HgAlSbSe (R3m)

HgAlSbSe was built from CdAlSbSe (R3m; itself a constructed crystal) by replacing Cd by Hg.

PBEsol: plane-wave DFT (VASP), gave the structure
HSE06: hybrid DFT (VASP), relaxed for itself
PET-OMat-S: machine-learned potential, relaxed for itself

Computing times, on virtual CPUs of a shared Intel Xeon server
Method | k-points | One run
PBEsol (VASP) | 8×8×8 | 45 s on 1 CPU
r2SCAN (VASP) | 8×8×8 | 1.9 min on 1 CPU
HLE17 (VASP) | 8×8×8 | 4.7 min on 1 CPU
HSE06 (VASP) | 4×4×4 | 2.3 min on 8 CPUs
Hartree-Fock (VASP) | 4×4×4 | 11 min on 16 CPUs
PET-OMat-S | n/a | under 1 s on 1 CPU
One run is the wall time to compute the 4-atom cell from scratch, at fixed geometry with those k-points, plus any analysis of its bands, orbitals and charges, which differs between methods. Semilocal runs correct the energies, forces and stresses of HSE06 (VASP) and Hartree-Fock (VASP) for a coarse k-mesh, and a single run's time leaves them out.

Spin-orbit coupling is left out of the properties listed below, though the crystal holds Hg and Sb. The HSE06 k-mesh is coarse, which can put its gap about 0.1 eV off.

{"space_group": "R3m (No. 160, hexagonal axes)", "abc_angstrom": [4.36, 4.36, 21.119], "angles": [90, 90, 120], "sites": [["Al", "3a", 0, 0, 0.4959], ["Se", "3a", 0, 0, 0.3818], ["Hg", "3a", 0, 0, 0.9982], ["Sb", "3a", 0, 0, 0.8694]]}

Al has 3 Sb at 2.66 and 1 Se at 2.41 Å; Hg has 1 Sb at 2.72 and 3 Se at 2.73 Å.

Band gap (eV): PBEsol gives 0.00, HSE06 gives 0.53
Formation energy (eV/atom): PBEsol gives −0.238, HSE06 gives −0.387, PET-OMat-S gives −0.254
Volume per atom (Å³): PBEsol gives 28.97, HSE06 gives 29.27, PET-OMat-S gives 30.40
Bulk modulus (GPa): PBEsol gives 51, PET-OMat-S gives 42
Harmonic-mean electron mass (m_e): HSE06 gives 0.068
Harmonic-mean hole mass (m_e): HSE06 gives 0.16

It has no band gap in PBEsol. Hartree-Fock typically makes a semiconductor's gap 5.9 eV too wide. Hartree-Fock in the program VASP disagrees on the band gap, giving 5.93 eV.

At 0 K, PBEsol finds no imaginary vibration at the zone centre.